Relaxed surfaces of Cu2ZnGeSe2S2 (Pmn21)

Miller indices refer to the conventional cell with roughly a = 7.7 Å, b = 6.7 Å, c = 6.4 Å. A slab's termination, or an adsorbate's site, needn't be the most stable one. Unless it was free, the lattice is the bulk crystal's, which may come from another functional.

A (010) slab with H added as an adsorbate (8 Cu, 4 Ge, 1 H, 8 S, 8 Se and 4 Zn atoms), relaxed in r2SCAN with the first 16 atoms held:
33
Lattice="6.3083 0 0 0 7.6719 0 0 0 25.2832" pbc="T T F"
Se 5.574 1.899 5.738
Se 5.574 5.773 5.738
Cu 3.357 1.913 6.484
Cu 3.357 5.759 6.484
S 2.307 0 6.846
Ge 0.008 0 6.943
S 2.383 3.836 7.063
Zn 6.297 3.836 7.065
Zn 3.229 0 9.019
S 5.577 0 9.088
Ge 3.197 3.836 9.18
S 5.466 3.836 9.249
Cu 6.278 1.905 10.117
Cu 6.278 5.767 10.117
Se 2.369 1.923 10.33
Se 2.369 5.749 10.33
Se 5.576 1.832 12.437
Se 5.576 5.838 12.435
Cu 3.204 1.927 12.683
Cu 3.204 5.745 12.683
S 2.427 0.001 13.549
S 2.333 3.837 13.597
Zn 6.258 3.835 13.627
Ge 0.082 7.67 13.927
Zn 2.939 0.003 15.81
Ge 2.939 3.838 15.767
S 5.235 3.84 15.796
Cu 6.137 1.925 16.427
Cu 6.138 5.757 16.425
S 5.088 0.004 16.849
Se 2.092 1.991 16.978
Se 2.093 5.687 16.978
H 4.563 0.005 18.095

A (010) slab with H added as an adsorbate (8 Cu, 4 Ge, 1 H, 8 S, 8 Se and 4 Zn atoms, net moment 1 μB), relaxed in r2SCAN with the first 16 atoms held:
33
Lattice="6.3083 0 0 0 7.6719 0 0 0 25.2832" pbc="T T F"
Se 5.574 1.899 5.738
Se 5.574 5.773 5.738
Cu 3.357 1.913 6.484
Cu 3.357 5.759 6.484
S 2.307 0 6.846
Ge 0.008 0 6.943
S 2.383 3.836 7.063
Zn 6.297 3.836 7.065
Zn 3.229 0 9.019
S 5.577 0 9.088
Ge 3.197 3.836 9.18
S 5.466 3.836 9.249
Cu 6.278 1.905 10.117
Cu 6.278 5.767 10.117
Se 2.369 1.923 10.33
Se 2.369 5.749 10.33
Se 5.523 1.913 12.451
Se 5.519 5.758 12.452
Cu 3.122 1.928 12.665
Cu 3.117 5.747 12.67
S 2.303 0.004 13.545
Ge 0.034 0.001 13.602
S 2.425 3.832 13.698
Zn 0.079 3.832 13.757
Zn 3.124 7.667 15.737
S 5.528 7.652 15.711
Ge 3.166 3.834 15.841
S 5.467 3.795 15.911
Cu 0.188 5.719 16.288
Cu 0.101 1.85 16.716
Se 2.409 5.722 17.048
Se 2.458 1.946 17.076
H 6.034 1.456 18.132

A (010) slab with H added as an adsorbate (8 Cu, 4 Ge, 1 H, 8 S, 8 Se and 4 Zn atoms), relaxed in r2SCAN with the first 16 atoms held:
33
Lattice="6.3083 0 0 0 7.6719 0 0 0 25.2832" pbc="T T F"
Se 5.574 1.899 5.738
Se 5.574 5.773 5.738
Cu 3.357 1.913 6.484
Cu 3.357 5.759 6.484
S 2.307 0 6.846
Ge 0.008 0 6.943
S 2.383 3.836 7.063
Zn 6.297 3.836 7.065
Zn 3.229 0 9.019
S 5.577 0 9.088
Ge 3.197 3.836 9.18
S 5.466 3.836 9.249
Cu 6.278 1.905 10.117
Cu 6.278 5.767 10.117
Se 2.369 1.923 10.33
Se 2.369 5.749 10.33
Se 5.513 5.742 12.441
Se 5.522 1.905 12.463
Cu 3.122 1.95 12.674
Cu 3.118 5.762 12.672
S 2.313 0.018 13.579
Ge 0.03 7.648 13.584
Zn 0.111 3.829 13.747
S 2.419 3.857 13.681
Zn 3.203 7.357 15.694
S 5.532 7.573 15.724
Ge 3.183 3.847 15.917
S 5.566 3.908 15.925
Cu 6.205 1.891 16.363
Cu 0.34 5.766 16.42
Se 2.193 1.597 16.955
Se 2.475 5.757 17.296
H 2.743 1.737 18.311

A (010) slab with H added as an adsorbate (8 Cu, 4 Ge, 1 H, 8 S, 8 Se and 4 Zn atoms), relaxed in r2SCAN with the first 16 atoms held:
33
Lattice="6.3083 0 0 0 7.6719 0 0 0 25.2832" pbc="T T F"
Se 5.574 1.899 5.738
Se 5.574 5.773 5.738
Cu 3.357 1.913 6.484
Cu 3.357 5.759 6.484
S 2.307 0 6.846
Ge 0.008 0 6.943
S 2.383 3.836 7.063
Zn 6.297 3.836 7.065
Zn 3.229 0 9.019
S 5.577 0 9.088
Ge 3.197 3.836 9.18
S 5.466 3.836 9.249
Cu 6.278 1.905 10.117
Cu 6.278 5.767 10.117
Se 2.369 1.923 10.33
Se 2.369 5.749 10.33
Se 5.534 2.057 12.436
Se 5.534 5.614 12.436
Cu 3.159 1.952 12.673
Cu 3.158 5.719 12.673
Ge 0.107 -0.001 13.369
S 2.427 0 13.584
S 2.44 3.836 13.743
Zn 0.126 3.836 13.822
H 4.472 7.669 15.257
S 5.753 7.67 15.751
Zn 2.449 0.002 15.865
Ge 3.16 3.836 15.91
S 5.493 3.834 15.976
Cu 0.246 1.947 16.39
Cu 0.247 5.72 16.39
Se 2.425 1.937 17.237
Se 2.426 5.738 17.236

A (010) slab (8 Cu, 4 Ge, 8 S, 8 Se and 4 Zn atoms), relaxed in r2SCAN with the first 16 atoms held:
32
Lattice="6.3083 0 0 0 7.6719 0 0 0 25.2832" pbc="T T F"
Se 5.574 1.899 5.738
Se 5.574 5.773 5.738
Cu 3.357 1.913 6.484
Cu 3.357 5.759 6.484
S 2.307 0 6.846
Ge 0.008 0 6.943
S 2.383 3.836 7.063
Zn 6.297 3.836 7.065
Zn 3.229 0 9.019
S 5.577 0 9.088
Ge 3.197 3.836 9.18
S 5.466 3.836 9.249
Cu 6.278 1.905 10.117
Cu 6.278 5.767 10.117
Se 2.369 1.923 10.33
Se 2.369 5.749 10.33
Se 5.522 1.914 12.454
Se 5.522 5.758 12.454
Cu 3.121 1.932 12.67
Cu 3.121 5.741 12.67
S 2.308 0.001 13.533
Ge 0.039 0 13.602
S 2.42 3.836 13.697
Zn 0.072 3.836 13.769
Zn 3.135 0.001 15.721
S 5.533 0 15.719
Ge 3.156 3.836 15.843
S 5.454 3.836 15.939
Cu 0.198 1.923 16.296
Cu 0.198 5.749 16.296
Se 2.412 1.938 17.048
Se 2.413 5.735 17.047

A (010) slab (8 Cu, 4 Ge, 8 S, 8 Se and 4 Zn atoms), relaxed in HSE06+D4 with the first 16 atoms held:
32
Lattice="6.3083 0 0 0 7.6719 0 0 0 25.2832" pbc="T T F"
Se 5.574 1.899 5.738
Se 5.574 5.773 5.738
Cu 3.357 1.913 6.484
Cu 3.357 5.759 6.484
S 2.307 0 6.846
Ge 0.008 0 6.943
S 2.383 3.836 7.063
Zn 6.297 3.836 7.065
Zn 3.229 0 9.019
S 5.577 0 9.088
Ge 3.197 3.836 9.18
S 5.466 3.836 9.249
Cu 6.278 1.905 10.117
Cu 6.278 5.767 10.117
Se 2.369 1.923 10.33
Se 2.369 5.749 10.33
Se 5.53 1.899 12.449
Se 5.53 5.773 12.449
Cu 3.127 1.929 12.655
Cu 3.127 5.743 12.655
S 2.273 0 13.515
Ge 0.031 0 13.575
Zn 0.073 3.836 13.725
S 2.418 3.836 13.686
Zn 3.145 0 15.679
S 5.537 0 15.664
Ge 3.161 3.836 15.798
S 5.433 3.836 15.874
Cu 0.207 1.925 16.286
Cu 0.207 5.747 16.286
Se 2.448 1.95 17.004
Se 2.448 5.722 17.004

A (010) slab with H added as an adsorbate (8 Cu, 4 Ge, 1 H, 8 S, 8 Se and 4 Zn atoms, net moment 1 μB), relaxed in HSE06+D4 with the first 16 atoms held:
33
Lattice="6.3083 0 0 0 7.6719 0 0 0 25.2832" pbc="T T F"
Se 5.574 1.899 5.738
Se 5.574 5.773 5.738
Cu 3.357 1.913 6.484
Cu 3.357 5.759 6.484
S 2.307 0 6.846
Ge 0.008 0 6.943
S 2.383 3.836 7.063
Zn 6.297 3.836 7.065
Zn 3.229 0 9.019
S 5.577 0 9.088
Ge 3.197 3.836 9.18
S 5.466 3.836 9.249
Cu 6.278 1.905 10.117
Cu 6.278 5.767 10.117
Se 2.369 1.923 10.33
Se 2.369 5.749 10.33
Se 5.536 1.852 12.44
Se 5.536 5.818 12.439
Cu 3.144 1.942 12.659
Cu 3.145 5.73 12.661
S 2.369 -0.001 13.518
S 2.313 3.836 13.625
Zn 6.276 3.836 13.653
Ge 0.101 7.67 13.685
Ge 2.937 3.83 15.761
S 5.203 3.832 15.761
Zn 2.887 7.659 15.777
Cu 6.188 1.936 16.363
Cu 6.191 5.727 16.359
S 5.11 7.667 16.587
Se 2.138 1.99 16.979
Se 2.137 5.665 16.984
H 4.703 7.669 17.873
